Relaxed structures from a DFT study of these cases:
- the reaction EtOH → OEt* + H* (by O-H scission; EtOH = ethanol) on amorphous HfO2 with 6.7 OH per nm²
- the reaction OH* + EtOH → OEt* + H2O (EtOH = ethanol) on amorphous HfO2 with 6.7 OH per nm²
- ethanol adsorbed on amorphous HfO2 with 6.7 OH per nm²

They can include metastable forms and reference structures, such as a clean host or a free molecule. Learned potentials proposed many of the starting structures, and made any amorphous part.

A slab (C2H20Hf28O64), relaxed in r2SCAN+rVV10 with the first 49 atoms held:
114
Lattice="11.0452 0 0 -0.3012 10.8186 0 0 0 32.5" pbc="T T F"
H 3.936 6.808 6
O 4.147 7.473 6.655
H 0.503 1.544 7.021
H 2.618 3.776 7.005
O 1.034 0.885 7.479
O 1.971 3.436 7.627
H 6.892 8.544 7.691
O 1.544 9.102 7.869
O 9.528 8.735 8.066
Hf 3.057 7.979 8.209
H 4.377 10.627 8.22
O 2.018 6.307 8.3
O 4.565 9.685 8.312
O 6.901 8.257 8.61
Hf -0.088 9.996 8.559
O 10.165 4.413 8.75
Hf 2.333 1.742 8.914
O 4.261 1.958 8.916
Hf 1.026 4.792 8.981
H 6.879 6.044 8.958
O 9.872 0.572 9.287
O 6.962 5.309 9.578
O 7.571 2.533 9.751
Hf 8.725 8.243 9.782
O 1.72 0.124 9.932
Hf 5.617 9.168 10.042
O 1.548 3.061 10.13
Hf 8.717 4.309 10.109
O 3.958 7.954 10.117
Hf 5.618 2.347 10.356
O 9.403 6.454 10.389
O 10.53 9.066 10.431
O 5.564 0.263 10.567
Hf 8.797 1.012 10.78
O 7.66 9.826 10.836
O 0.983 5.385 10.872
O 5.046 4.194 10.951
O 6.887 7.56 10.973
O 9.74 2.813 11.216
Hf 6.206 5.764 11.69
O 1.466 8.172 11.661
Hf 0.733 10.249 11.7
Hf -0.152 6.857 11.828
Hf 0.517 3.438 11.92
O 7.726 4.499 11.956
O 4.279 2.079 12.061
O 6.846 1.814 12.203
Hf 3.387 7.977 12.179
O 5.192 9.052 12.168
O 9.965 0.167 12.262
O 0.985 1.483 12.341
O 4.172 6.115 12.329
Hf 5.172 0.301 12.633
O 10.297 5.04 12.595
O 2.797 10.174 12.553
Hf 4.014 3.998 12.739
O 9.414 8.102 12.782
Hf 7.387 8.679 12.758
O 2.083 3.874 13.167
O 6.784 6.859 13.483
O 6.693 10.452 13.492
Hf 7.475 3.141 13.615
O 5.752 4.246 13.585
O 0.455 9.911 13.732
O 0.392 6.876 13.916
Hf 10.79 1.071 13.991
O 8.859 1.735 14.247
O -0.075 3.163 14.24
O 3.012 8.106 14.244
O 4.424 0.176 14.523
Hf 10.193 5.164 14.579
Hf 10.151 8.607 14.744
O 8.27 4.684 14.804
H 5.712 4.949 14.829
O 7.977 8.786 14.844
Hf 2.254 10.093 14.751
O 3.158 5.189 15.04
Hf 7.917 0.143 15.137
O 1.576 1.233 15.073
O 6.565 1.888 15.097
Hf 1.845 3.338 15.17
O 3.892 2.864 15.343
Hf 1.909 6.809 15.364
O 9.639 10.541 15.402
Hf 7.366 6.746 15.466
O 9.443 6.862 15.598
O 0.708 5.067 15.845
O 5.783 5.365 15.765
O 0.993 8.615 15.876
Hf 4.949 1.305 16.098
O 6.085 7.99 16.479
H 5.221 7.62 16.686
O 3.12 10.659 16.706
O 6.224 10.676 16.668
Hf 4.19 4.619 16.774
H 6.071 9.691 16.758
H 8.314 3.401 16.962
O 3.05 6.494 17.166
O 2.317 3.623 17.27
H 2.506 10.731 17.441
O 5.026 2.774 17.615
H 1.636 4.224 17.595
H 9.652 5.478 17.59
O 7.683 5.933 17.576
C 8.53 3.668 17.998
H 6.811 5.637 17.958
H 2.975 6.966 17.998
C 8.759 5.16 18.128
H 9.419 3.126 18.33
H 5.451 2.934 18.46
O 5.199 5.256 18.473
H 7.692 3.348 18.621
H 5.012 6.083 18.921
H 8.881 5.447 19.178
